Relaxed structures from a DFT study of interstitial H in amorphous In-Ga-Zn oxide (In:Ga:Zn = 3:2:1)

They can include metastable forms and reference structures, such as a clean host or a free molecule. Learned potentials proposed many of the starting structures, and made any amorphous part.

A periodic cell (Ga24HIn36O102Zn12, charge +1), relaxed in HSE06:
175
Lattice="13.0886 0 0 0 13.0886 0 0 0 13.0886" pbc="T T T"
O 8.281 9.946 0.049
O 2.952 0.752 0.089
O 5.196 2.981 0.106
O 2.994 10.842 0.162
O 3.738 5.361 0.351
Ga 7.589 8.276 0.378
O 10.65 0.366 0.483
In 12.596 7.325 0.537
O 3.209 8.146 0.58
O 10.763 8.312 0.833
O 0.133 1.215 0.872
O 11.661 5.387 1.096
O 5.419 10.353 1.139
In 7.122 11.522 1.1
O 8.044 4.738 1.197
O 0.468 9.161 1.231
Ga 1.864 1.556 1.334
Zn 4.666 6.894 1.328
O 5.64 0.114 1.438
Ga 8.414 2.865 1.399
O 10.224 3.095 1.417
In 3.714 12.271 1.505
In 4.269 3.865 1.73
Zn 11.579 1.805 1.792
In 0.707 4.727 1.789
O 10.986 10.876 1.801
O 2.191 3.297 1.863
O 7.835 7.602 2.11
Zn 2.119 8.382 2.207
Zn 10.206 12.532 2.317
O 5.509 5.48 2.354
Ga 7.274 5.845 2.525
O 0.799 6.687 2.465
O 8.362 11.98 2.636
O 2.637 0.594 2.683
In 9.865 8.145 2.724
In 10.603 4.523 2.821
In 12.632 10.161 2.84
Zn 4.954 9.68 2.937
Zn 6.027 1.287 2.996
O 7.69 2.311 2.978
O 12.508 3.623 3.054
O 4.031 7.993 3.116
O 11.389 0.643 3.329
O 3.744 11.184 3.318
O 4.689 2.721 3.5
O 10.109 6.287 3.598
O 1.241 9.1 3.828
O 0.516 11.752 3.815
O 11.265 9.084 3.978
O 6.319 10.474 4.125
Ga 12.891 0.267 4.24
O 7.391 5.315 4.287
Ga 7.694 12.054 4.364
O 6.06 13.052 4.396
In 3.084 1.546 4.47
In 0.729 7.088 4.497
O 9.771 3.553 4.573
O 0.946 1.709 4.689
Ga 0.191 3.395 4.687
In 2.173 10.779 4.749
Ga 8.43 2.217 4.766
O 1.2 4.913 4.84
O 4.088 5.415 4.814
Ga 4.013 7.299 4.813
O 8.778 8.311 4.762
O 8.848 0.399 4.898
In 5.744 4.095 4.88
Ga 4.872 11.701 4.953
In 8.892 6.263 5.352
In 7.032 9.13 5.488
O 3.269 12.784 5.464
O 6.774 2.437 5.638
O 5.571 7.614 5.71
In 10.239 9.58 5.693
O 8.462 10.934 5.746
Ga 2.74 4.771 5.845
O 2.426 7.377 5.774
O 3.995 10.192 5.751
O 12.295 0.152 6.039
O 3.217 2.958 6.069
O 12.779 7.46 6.198
O 12.341 3.267 6.263
Ga 10.55 3.681 6.306
In 10.196 0.073 6.405
Zn 5.902 0.973 6.629
O 10.387 5.496 6.565
O 1.013 10.466 6.56
O 9.518 2.228 6.73
O 11.074 11.135 6.718
O 5.888 12.104 6.801
O 5.855 4.76 6.955
O 7.865 6.915 7.117
Ga 6.075 6.585 7.159
Ga 12.824 11.651 7.165
Ga 11.489 6.803 7.347
In 1.221 8.526 7.252
In 0.058 1.612 7.352
Zn 4.941 10.24 7.423
Zn 2.938 12.614 7.367
O 10.345 8.317 7.461
O 6.742 9.486 7.532
O 2.547 5.032 7.664
In 7.662 11.447 7.807
O 1.08 12.877 7.907
O 4.222 0.969 7.959
O 9.066 13.005 8.167
In 3.248 2.824 8.252
O 6.708 1.958 8.455
Ga 6.277 3.896 8.52
Zn 0.708 4.698 8.504
O 11.549 1.119 8.55
O 1.176 2.817 8.599
In 8.285 8.277 8.647
In 8.908 2.128 8.724
O 12.316 5.861 8.665
O 3.733 11.094 8.68
O 5.367 6.949 8.791
O 2.657 8.306 8.758
O 12.842 8.547 8.813
O 10.527 3.653 9.033
O 9.083 10.267 9.017
O 7.955 4.092 9.138
In 3.366 6.326 9.05
In 11.115 9.637 9.07
O 12.195 11.452 9.058
H 6.289 1.659 9.277
O 4.679 3.886 9.418
O 6.614 11.772 9.633
In 4.773 12.721 9.595
O 9.472 6.771 9.742
In 10.552 12.644 9.712
Ga 9.461 4.941 9.754
Ga 3.075 9.765 9.847
In 0.858 12.406 10.02
O 1.505 5.666 10.187
O 2.702 0.224 10.252
In 11.59 2.331 10.286
In 13.037 7.097 10.259
O 7.385 8.722 10.508
O 9.693 1.346 10.551
O 1.601 10.55 10.573
In 5.795 7.459 10.908
O 5.058 1.151 11.002
O 3.994 6.343 11.009
In 7.887 10.772 10.996
O 12.552 0.538 11.053
O 10.765 9.069 11.109
O 4.338 9.256 11.1
O 2.796 3.182 11.363
Ga 9.982 7.458 11.418
O 9.793 11.691 11.42
Ga 3.239 1.419 11.515
Zn 1.154 4.132 11.509
O 6.497 5.397 11.513
O 12.372 3.584 11.679
In 4.641 4.338 11.663
O 9.55 4.589 11.67
O 11.572 6.495 11.713
O 0.847 8.032 11.933
Zn 9.132 0.489 12.3
In 2.467 6.685 12.352
O 7.33 12.46 12.358
Ga 11.244 4.783 12.489
Ga 8.003 5.253 12.492
O 8.602 7.029 12.538
In 1.176 10.084 12.567
O 12.604 11.327 12.562
Ga 12.313 0.026 12.831
In 6.136 1.161 12.754
In 10.667 10.301 12.912
O 7.997 1.979 12.993
O 0.891 5.489 12.974
O 5.82 7.956 13.047
Ga 4.331 9.502 12.957

A periodic cell (Ga24HIn36O102Zn12, charge +1), relaxed in r2SCAN:
175
Lattice="13.0886 0 0 0 13.0886 0 0 0 13.0886" pbc="T T T"
O 5.852 7.895 0.01
O 8.329 9.921 0.035
O 5.099 2.869 0.119
O 2.858 0.603 0.221
O 3.062 10.769 0.209
O 3.756 5.305 0.385
Ga 7.633 8.242 0.372
O 10.572 0.347 0.473
In 12.615 7.311 0.495
O 3.248 8.07 0.663
O 10.793 8.311 0.832
O 0.063 1.15 0.895
O 11.622 5.396 1.019
O 5.496 10.332 1.139
In 7.194 11.524 1.066
O 10.257 3.135 1.232
O 8.061 4.723 1.215
O 0.526 9.18 1.222
Ga 8.454 2.821 1.309
O 5.701 0.074 1.448
Zn 4.627 6.822 1.431
Ga 1.772 1.445 1.463
In 3.783 12.204 1.549
Zn 11.554 1.855 1.796
O 2.134 3.22 1.819
In 4.194 3.767 1.794
In 0.695 4.724 1.801
O 10.914 10.825 1.853
O 7.905 7.55 2.108
Zn 2.126 8.324 2.307
Zn 10.194 12.545 2.286
O 5.469 5.381 2.432
O 0.675 6.743 2.374
Ga 7.226 5.831 2.505
O 2.6 0.429 2.742
In 10.577 4.572 2.718
In 9.944 8.13 2.726
O 8.394 11.921 2.663
In 12.682 10.225 2.755
O 7.83 2.154 2.873
Zn 5.087 9.645 2.892
Zn 6.104 1.252 3.019
O 12.435 3.62 2.987
O 4.025 8.08 3.235
O 11.267 0.694 3.341
O 3.832 11.118 3.386
O 4.651 2.515 3.507
O 10.723 6.388 3.703
O 0.511 11.827 3.704
O 1.225 9.09 3.879
O 11.494 8.979 3.991
Ga 12.87 0.351 4.115
O 6.335 10.364 4.245
O 0.872 1.856 4.266
O 7.365 5.439 4.282
In 12.97 7.232 4.256
Ga 7.799 12.006 4.393
O 6.137 12.983 4.435
In 2.99 1.474 4.473
O 9.656 3.836 4.465
Ga 8.552 2.345 4.7
Ga 0.106 3.515 4.664
O 3.73 4.843 4.675
O 8.963 8.195 4.702
In 2.127 10.858 4.705
In 5.645 4.192 4.833
O 0.868 5.186 4.817
O 8.797 0.442 5.035
Ga 4.927 11.612 4.982
Ga 3.965 8.132 5.087
In 9.085 6.029 5.259
O 6.841 2.561 5.42
In 7.163 8.89 5.483
O 3.309 12.62 5.528
O 5.571 7.471 5.676
In 10.357 9.56 5.686
O 8.531 10.81 5.697
Ga 2.467 5.472 5.76
O 3.997 9.929 5.794
O 12.503 0.213 5.949
O 2.532 7.366 5.926
Zn 6.348 0.927 6.3
O 12.42 3.261 6.326
O 12.765 7.544 6.254
In 10.397 0.276 6.385
O 2.366 2.235 6.377
O 1.068 10.482 6.536
O 11.148 11.228 6.569
O 9.549 2.348 6.659
O 10.489 5.522 6.656
H 3.095 1.864 6.944
Ga 10.738 3.727 6.947
O 5.894 12.145 6.868
O 5.792 4.66 6.964
O 7.891 6.921 6.97
Ga 12.876 11.687 7.118
Ga 6.117 6.459 7.151
In 0.384 1.641 7.258
In 1.267 8.544 7.26
Ga 11.518 6.878 7.439
O 10.343 8.356 7.491
O 6.791 9.461 7.492
Zn 5.021 10.22 7.508
Zn 2.994 12.52 7.479
O 2.421 5.124 7.588
In 7.82 11.384 7.706
O 1.128 12.822 7.938
O 3.922 1.106 8.078
O 9.163 12.986 8.07
O 6.603 1.711 8.232
O 11.649 1.106 8.325
Ga 6.114 3.565 8.435
Zn 0.72 4.775 8.454
In 8.71 1.975 8.643
In 8.286 8.226 8.608
O 12.287 5.856 8.727
O 3.904 11.197 8.731
O 5.416 6.947 8.766
O 2.729 8.376 8.787
O 12.865 8.529 8.82
O 10.505 3.691 8.863
O 0.809 2.899 8.957
In 3.395 6.312 9.011
O 9.12 10.225 9.007
O 12.213 11.431 9.008
O 7.83 3.915 9.095
In 11.142 9.638 9.115
In 5.355 0.044 9.185
In 2.904 2.548 9.255
O 4.625 3.813 9.507
O 6.857 11.817 9.546
Ga 9.299 4.838 9.709
O 9.397 6.677 9.694
In 10.622 12.699 9.676
Ga 3.199 9.855 9.859
In 11.778 2.371 10.03
In 0.806 12.412 10.029
O 1.56 5.654 10.218
O 2.256 0.737 10.306
In 13.08 7.081 10.282
O 9.738 1.413 10.426
O 7.426 8.694 10.505
O 1.719 10.649 10.605
In 5.822 7.437 10.906
O 12.375 0.486 10.992
O 4.033 6.314 11
In 7.973 10.748 10.957
O 4.929 0.933 11.063
O 10.76 9.012 11.112
O 4.385 9.212 11.137
Ga 9.981 7.38 11.348
O 2.804 3.138 11.4
O 9.862 11.688 11.38
Zn 1.12 4.118 11.518
O 6.532 5.377 11.525
O 12.352 3.538 11.618
O 9.522 4.53 11.595
Ga 3.224 1.297 11.726
In 4.691 4.325 11.703
O 11.573 6.445 11.676
O 0.888 8.04 11.937
Zn 9.159 0.556 12.182
O 7.409 12.47 12.323
Ga 11.211 4.704 12.447
In 2.505 6.657 12.351
Ga 8.03 5.218 12.499
O 8.648 6.989 12.54
In 1.226 10.102 12.57
O 12.605 11.321 12.584
In 6.157 1.118 12.723
Ga 12.229 0.025 12.798
O 7.985 2.059 12.84
In 10.664 10.279 12.908
O 0.911 5.46 12.969
Ga 4.381 9.423 12.998

A periodic cell (Ga24HIn36O102Zn12, charge +1), relaxed in HSE06:
175
Lattice="13.0886 0 0 0 13.0886 0 0 0 13.0886" pbc="T T T"
O 8.33 9.919 0.029
O 5.097 2.861 0.104
O 2.839 0.611 0.218
O 3.04 10.752 0.242
O 3.749 5.284 0.339
Ga 7.632 8.245 0.373
O 10.57 0.308 0.469
In 12.619 7.308 0.528
O 3.269 8.056 0.63
O 10.804 8.3 0.845
O 0.052 1.146 0.878
O 11.634 5.367 1.025
O 5.503 10.316 1.122
In 7.178 11.518 1.051
O 8.041 4.713 1.196
O 0.53 9.179 1.24
Ga 8.419 2.821 1.3
O 10.225 3.095 1.276
Zn 4.663 6.804 1.339
O 5.667 0.062 1.428
Ga 1.753 1.461 1.452
In 3.75 12.215 1.543
Zn 11.518 1.797 1.771
O 2.126 3.235 1.805
In 4.195 3.769 1.766
In 0.675 4.73 1.806
O 10.896 10.779 1.879
O 7.875 7.553 2.101
Zn 2.17 8.361 2.263
Zn 10.18 12.503 2.291
O 5.469 5.386 2.365
O 0.693 6.74 2.408
Ga 7.224 5.823 2.502
O 8.36 11.918 2.65
O 2.563 0.432 2.731
In 10.559 4.507 2.741
In 9.932 8.103 2.724
In 12.663 10.199 2.773
O 7.771 2.156 2.852
Zn 5.087 9.667 2.887
Zn 6.056 1.241 3.013
O 12.448 3.663 3.027
O 4.024 8.111 3.235
O 11.269 0.656 3.327
O 3.829 11.145 3.379
O 4.608 2.526 3.503
O 10.395 6.305 3.624
O 0.478 11.808 3.736
O 1.281 9.137 3.855
O 11.539 8.875 3.994
Ga 12.857 0.349 4.131
O 0.857 1.856 4.277
O 7.332 5.397 4.275
In 0.186 7.322 4.343
O 6.33 10.369 4.253
Ga 7.783 11.996 4.388
O 6.13 12.98 4.432
In 2.967 1.467 4.458
O 9.659 3.742 4.499
Ga 8.517 2.308 4.655
Ga 0.122 3.53 4.689
O 3.801 4.915 4.733
O 8.948 8.243 4.712
In 2.134 10.895 4.708
In 5.655 4.164 4.872
O 0.92 5.184 4.863
O 8.795 0.436 5.011
Ga 4.925 11.615 4.975
Ga 3.958 8.154 5.078
In 9.029 6.026 5.253
O 6.828 2.532 5.42
In 7.157 8.915 5.494
O 3.31 12.632 5.519
O 5.554 7.507 5.71
In 10.37 9.537 5.666
O 8.532 10.829 5.7
Ga 2.51 5.492 5.795
O 3.995 9.951 5.788
O 2.462 7.411 5.851
O 12.473 0.242 5.967
Zn 6.336 0.915 6.32
O 12.422 3.271 6.338
O 12.792 7.557 6.287
In 10.371 0.251 6.364
O 2.374 2.227 6.364
O 1.059 10.488 6.522
O 11.162 11.223 6.489
O 10.47 5.504 6.62
O 9.567 2.295 6.718
H 3.097 1.871 6.934
Ga 10.72 3.706 6.927
O 5.907 12.135 6.864
O 5.842 4.654 6.994
O 7.885 6.926 6.971
Ga 12.866 11.697 7.095
Ga 6.112 6.463 7.157
In 0.378 1.657 7.277
In 1.255 8.584 7.308
Ga 11.501 6.843 7.395
O 10.378 8.351 7.485
O 6.802 9.467 7.495
Zn 5.029 10.24 7.501
Zn 3.004 12.546 7.477
O 2.447 5.213 7.618
In 7.834 11.376 7.706
O 1.127 12.826 7.917
O 3.946 1.11 8.082
O 9.197 12.958 8.075
O 6.624 1.696 8.251
O 11.697 1.115 8.383
Ga 6.145 3.553 8.461
Zn 0.742 4.799 8.473
In 8.295 8.226 8.602
In 8.721 1.949 8.653
O 12.318 5.91 8.71
O 3.918 11.222 8.736
O 5.411 6.952 8.769
O 2.754 8.432 8.773
O 0.873 2.925 8.931
O 10.538 3.717 8.861
O 12.916 8.599 8.893
In 3.388 6.39 9.035
O 9.132 10.2 8.989
O 12.199 11.433 8.972
O 7.858 3.882 9.121
In 11.148 9.63 9.12
In 5.368 0.04 9.197
In 2.93 2.536 9.261
O 4.663 3.758 9.538
O 6.876 11.82 9.537
Ga 9.316 4.829 9.711
O 9.386 6.67 9.694
In 10.64 12.699 9.682
Ga 3.204 9.904 9.873
In 11.759 2.371 10.049
In 0.803 12.426 9.994
O 1.557 5.7 10.244
O 2.251 0.74 10.296
In 13.07 7.105 10.296
O 9.747 1.405 10.425
O 7.422 8.699 10.484
O 1.725 10.691 10.628
In 5.832 7.44 10.899
In 7.982 10.742 10.942
O 12.384 0.459 11.002
O 4.039 6.331 10.999
O 4.918 0.886 11.078
O 10.742 9.012 11.109
O 4.387 9.24 11.132
Ga 9.974 7.379 11.34
O 2.808 3.129 11.392
O 9.86 11.674 11.364
Zn 1.133 4.125 11.522
O 6.531 5.385 11.525
O 12.357 3.553 11.597
O 9.537 4.549 11.603
Ga 3.216 1.289 11.72
In 4.7 4.322 11.691
O 11.575 6.464 11.677
O 0.881 8.044 11.962
Zn 9.15 0.536 12.183
In 2.495 6.65 12.337
O 7.4 12.455 12.32
Ga 11.236 4.732 12.434
Ga 8.034 5.231 12.493
O 8.647 6.998 12.535
In 1.209 10.099 12.576
O 12.581 11.288 12.623
In 6.147 1.106 12.72
O 7.971 2.03 12.843
Ga 12.229 13.083 12.798
In 10.65 10.257 12.921
O 0.912 5.468 12.985
Ga 4.378 9.432 12.986
O 5.862 7.903 13.063

A periodic cell (Ga24HIn36O102Zn12, charge -1), relaxed in r2SCAN:
175
Lattice="13.0886 0 0 0 13.0886 0 0 0 13.0886" pbc="T T T"
O 8.327 9.943 0.038
O 2.907 0.726 0.137
O 3.781 5.432 0.229
O 3.047 10.864 0.223
Ga 7.612 8.277 0.354
O 10.64 0.441 0.482
In 12.593 7.327 0.548
O 3.208 8.169 0.574
O 0.15 1.252 0.885
O 10.774 8.356 0.851
O 11.672 5.424 1.131
In 7.166 11.509 1.1
O 10.296 3.216 1.245
O 7.984 4.715 1.168
O 0.488 9.174 1.234
O 5.47 10.32 1.198
Ga 8.493 2.86 1.318
Zn 4.652 6.943 1.299
O 5.708 0.11 1.444
Ga 1.877 1.537 1.449
In 4.291 3.931 1.537
In 3.756 12.286 1.587
Zn 11.6 1.878 1.783
O 2.252 3.321 1.808
In 0.726 4.73 1.796
O 11.01 10.935 1.781
O 7.832 7.622 2.1
Zn 2.123 8.362 2.227
Zn 10.2 12.582 2.296
O 5.464 5.555 2.361
Ga 7.246 5.874 2.473
O 0.83 6.692 2.486
In 9.854 8.183 2.736
O 8.397 11.958 2.662
O 2.7 0.592 2.769
In 10.602 4.52 2.848
In 12.644 10.174 2.829
O 8.008 2.117 2.902
Zn 6.302 1.186 3.005
O 12.499 3.574 2.996
Zn 4.977 9.588 2.978
O 5.171 2.876 3.146
O 4.007 7.914 3.163
O 11.35 0.698 3.304
O 3.795 11.118 3.361
O 10.203 6.33 3.596
H 4.399 2.518 3.669
O 1.231 9.092 3.836
O 0.558 11.751 3.758
O 11.267 9.124 3.984
O 6.37 10.409 4.124
Ga 12.858 0.229 4.181
O 7.449 5.318 4.214
Ga 7.781 12.003 4.411
O 6.121 12.984 4.437
In 0.73 7.064 4.536
O 0.857 1.689 4.585
O 9.838 3.62 4.65
Ga 0.103 3.374 4.676
In 2.991 1.423 4.815
Ga 8.594 2.201 4.781
O 1.141 4.883 4.848
Ga 3.982 7.127 4.85
O 8.778 8.286 4.763
In 2.201 10.724 4.788
In 5.822 4.167 4.885
O 8.932 0.341 4.981
O 3.952 5.188 4.989
Ga 4.906 11.625 4.973
In 8.957 6.223 5.323
O 6.839 2.432 5.422
In 6.966 9.004 5.498
O 3.201 12.544 5.565
O 5.61 7.363 5.663
In 10.252 9.582 5.712
O 2.428 7.456 5.772
O 4.147 10.071 5.788
O 8.485 10.859 5.765
O 12.376 0.087 6
Ga 2.549 4.53 6.034
O 12.782 7.49 6.239
O 12.298 3.253 6.276
In 10.334 0.186 6.526
Zn 5.97 1.026 6.465
Ga 10.544 3.698 6.62
O 10.436 5.535 6.577
O 1.058 10.478 6.591
O 9.432 2.231 6.728
O 2.233 2.768 6.725
O 11.123 11.061 6.861
O 5.941 12.167 6.908
O 5.891 4.606 6.994
O 7.889 6.832 7.103
Ga 6.118 6.423 7.201
Ga 12.884 11.686 7.186
In 0.268 1.706 7.262
In 1.268 8.541 7.285
Ga 11.487 6.838 7.381
O 10.316 8.31 7.473
O 6.759 9.443 7.537
Zn 4.979 10.273 7.505
Zn 3.006 12.561 7.496
O 2.306 5.309 7.681
In 7.78 11.399 7.769
O 4.132 1.065 7.873
O 1.131 12.925 7.902
O 9.152 12.954 8.227
O 6.657 1.716 8.348
O 11.602 1.099 8.352
Ga 6.165 3.538 8.498
Zn 0.643 4.829 8.601
In 8.294 8.232 8.632
In 8.743 1.997 8.744
O 10.445 3.686 8.784
O 12.194 5.925 8.781
O 5.386 6.98 8.757
O 2.761 8.503 8.771
O 12.881 8.612 8.819
O 3.916 11.285 8.776
In 2.897 2.545 8.858
O 0.655 2.951 9.041
In 3.344 6.468 8.996
In 11.141 9.72 8.99
O 9.103 10.208 9.033
O 12.297 11.489 9.108
In 5.349 0.021 9.23
O 7.819 3.935 9.231
O 4.586 3.796 9.408
O 6.82 11.764 9.619
Ga 9.344 4.856 9.705
O 9.389 6.694 9.738
In 10.697 12.744 9.77
Ga 3.208 9.958 9.881
In 11.769 2.473 10.018
In 0.876 12.528 10.031
O 2.403 0.819 10.115
O 1.482 5.812 10.273
In 12.944 7.195 10.318
O 9.789 1.45 10.514
O 7.452 8.699 10.541
O 1.754 10.757 10.647
O 4.004 6.414 10.939
In 5.809 7.5 10.886
O 12.46 0.59 11.014
In 7.999 10.759 10.995
O 4.953 0.946 11.06
O 10.81 9.023 11.063
O 4.405 9.306 11.131
O 2.762 3.242 11.296
Ga 9.963 7.427 11.375
O 9.885 11.707 11.424
Zn 1.082 4.17 11.499
In 4.643 4.387 11.518
O 6.496 5.449 11.481
Ga 3.24 1.45 11.615
O 9.517 4.547 11.624
O 12.316 3.598 11.674
O 11.53 6.47 11.77
O 0.826 8.128 11.939
Zn 9.182 0.566 12.239
In 2.443 6.737 12.267
O 7.428 12.483 12.366
Ga 7.99 5.237 12.453
Ga 11.172 4.719 12.561
O 8.636 7.001 12.568
In 1.22 10.151 12.595
O 12.644 11.399 12.556
In 6.161 1.134 12.711
Ga 12.303 0.103 12.816
O 7.998 2.052 12.889
In 10.729 10.303 12.893
O 5.128 2.947 13.008
O 0.905 5.531 12.99
O 5.838 7.967 13.044
Ga 4.371 9.529 12.986

A periodic cell (Ga24HIn36O102Zn12, charge -1), relaxed in HSE06:
175
Lattice="13.0886 0 0 0 13.0886 0 0 0 13.0886" pbc="T T T"
O 8.314 9.943 0.039
O 2.898 0.725 0.116
O 3.771 5.419 0.209
O 3.03 10.847 0.225
Ga 7.607 8.276 0.352
O 10.643 0.427 0.472
In 12.591 7.328 0.541
O 3.21 8.157 0.571
O 0.143 1.252 0.865
O 10.784 8.354 0.869
O 11.671 5.417 1.114
In 7.152 11.508 1.105
O 7.984 4.713 1.174
O 0.484 9.159 1.234
O 5.468 10.311 1.178
Ga 8.48 2.859 1.341
O 10.279 3.189 1.319
Zn 4.655 6.93 1.266
O 5.681 0.102 1.442
Ga 1.869 1.537 1.423
In 4.298 3.928 1.513
In 3.728 12.287 1.558
Zn 11.592 1.85 1.779
O 2.254 3.321 1.774
In 0.736 4.733 1.786
O 11.028 10.928 1.764
O 7.833 7.614 2.093
Zn 2.117 8.344 2.229
O 5.471 5.553 2.316
Zn 10.2 12.558 2.289
Ga 7.247 5.866 2.482
O 0.837 6.67 2.515
O 2.662 0.564 2.735
In 9.845 8.16 2.735
O 8.381 11.951 2.663
In 12.633 10.151 2.831
O 7.974 2.102 2.91
In 10.625 4.516 2.858
Zn 6.263 1.178 3.022
O 12.524 3.615 3.014
Zn 4.968 9.571 2.951
O 5.172 2.902 3.135
O 4.004 7.898 3.175
O 11.361 0.67 3.296
O 3.764 11.101 3.324
O 10.128 6.303 3.578
H 4.398 2.564 3.654
O 1.223 9.084 3.839
O 0.523 11.725 3.782
O 11.219 9.141 3.971
O 6.354 10.391 4.105
Ga 12.86 0.225 4.193
O 7.419 5.323 4.232
Ga 7.781 12.003 4.416
O 6.11 12.955 4.458
O 0.868 1.683 4.568
O 9.835 3.59 4.639
In 0.783 7.046 4.556
Ga 0.142 3.371 4.68
In 3.004 1.425 4.771
Ga 8.581 2.182 4.77
O 8.76 8.286 4.78
In 2.177 10.724 4.786
In 5.821 4.147 4.917
O 1.177 4.874 4.885
Ga 3.998 7.129 4.867
Ga 4.86 11.611 4.878
O 8.934 0.336 4.989
O 3.979 5.194 5.037
In 8.925 6.239 5.332
O 6.835 2.419 5.426
In 6.959 9.028 5.502
O 3.191 12.544 5.536
O 5.617 7.383 5.684
In 10.234 9.591 5.71
O 2.447 7.485 5.786
O 4.155 10.108 5.778
O 8.468 10.86 5.764
O 12.372 0.115 6.012
Ga 2.576 4.506 6.066
O 12.805 7.474 6.233
O 12.303 3.245 6.259
In 10.335 0.19 6.529
Zn 5.962 1.034 6.497
Ga 10.544 3.691 6.549
O 10.43 5.53 6.544
O 1.042 10.479 6.585
O 9.446 2.228 6.737
O 2.21 2.772 6.784
O 11.117 11.082 6.818
O 5.923 4.606 7.016
O 5.991 12.215 7.019
O 7.892 6.828 7.128
Ga 6.12 6.427 7.212
Ga 12.874 11.698 7.177
In 0.263 1.72 7.288
In 1.252 8.556 7.287
Ga 11.488 6.83 7.353
O 10.339 8.315 7.456
O 6.776 9.458 7.531
Zn 5.013 10.35 7.482
Zn 3.017 12.587 7.479
O 2.336 5.32 7.697
In 7.808 11.403 7.797
O 4.152 1.067 7.897
O 1.129 12.927 7.896
O 9.178 12.955 8.233
O 11.613 1.106 8.369
O 6.686 1.728 8.372
Ga 6.183 3.538 8.522
Zn 0.659 4.836 8.594
In 8.295 8.238 8.632
In 8.768 2.013 8.747
O 10.448 3.691 8.809
O 12.217 5.95 8.756
O 5.375 6.98 8.76
O 2.727 8.514 8.778
O 12.882 8.628 8.832
O 3.913 11.291 8.774
In 2.907 2.535 8.867
In 3.336 6.506 9
In 11.144 9.715 8.998
O 9.118 10.188 9.026
O 0.645 2.964 9.059
O 12.282 11.492 9.088
In 5.391 0.011 9.222
O 7.829 3.935 9.256
O 4.602 3.763 9.425
Ga 9.35 4.86 9.714
O 9.391 6.698 9.737
O 6.851 11.755 9.654
In 10.703 12.75 9.777
Ga 3.201 9.974 9.874
In 11.77 2.477 10.02
In 0.876 12.532 10.01
O 2.387 0.834 10.112
O 1.48 5.826 10.28
In 12.956 7.201 10.306
O 9.794 1.447 10.514
O 7.443 8.697 10.528
O 1.753 10.778 10.652
O 4 6.417 10.934
In 5.806 7.499 10.883
O 12.464 0.572 11.008
In 8.012 10.749 11.011
O 4.959 0.901 11.066
O 10.794 9.032 11.07
O 4.386 9.303 11.126
O 2.772 3.236 11.29
Ga 9.957 7.432 11.366
O 9.889 11.694 11.415
Zn 1.091 4.17 11.489
In 4.643 4.389 11.51
O 6.49 5.454 11.502
Ga 3.254 1.444 11.6
O 9.526 4.574 11.638
O 12.319 3.608 11.663
O 11.54 6.496 11.754
O 0.828 8.129 11.936
Zn 9.176 0.576 12.243
In 2.441 6.737 12.26
O 7.438 12.486 12.394
Ga 11.197 4.755 12.527
Ga 7.992 5.247 12.465
O 8.636 7.011 12.564
In 1.21 10.146 12.59
O 12.643 11.386 12.563
In 6.159 1.125 12.713
Ga 12.302 0.091 12.808
O 7.983 2.049 12.916
In 10.733 10.299 12.892
O 5.116 2.936 12.988
O 0.903 5.545 12.994
O 5.84 7.97 13.028
Ga 4.359 9.524 12.976
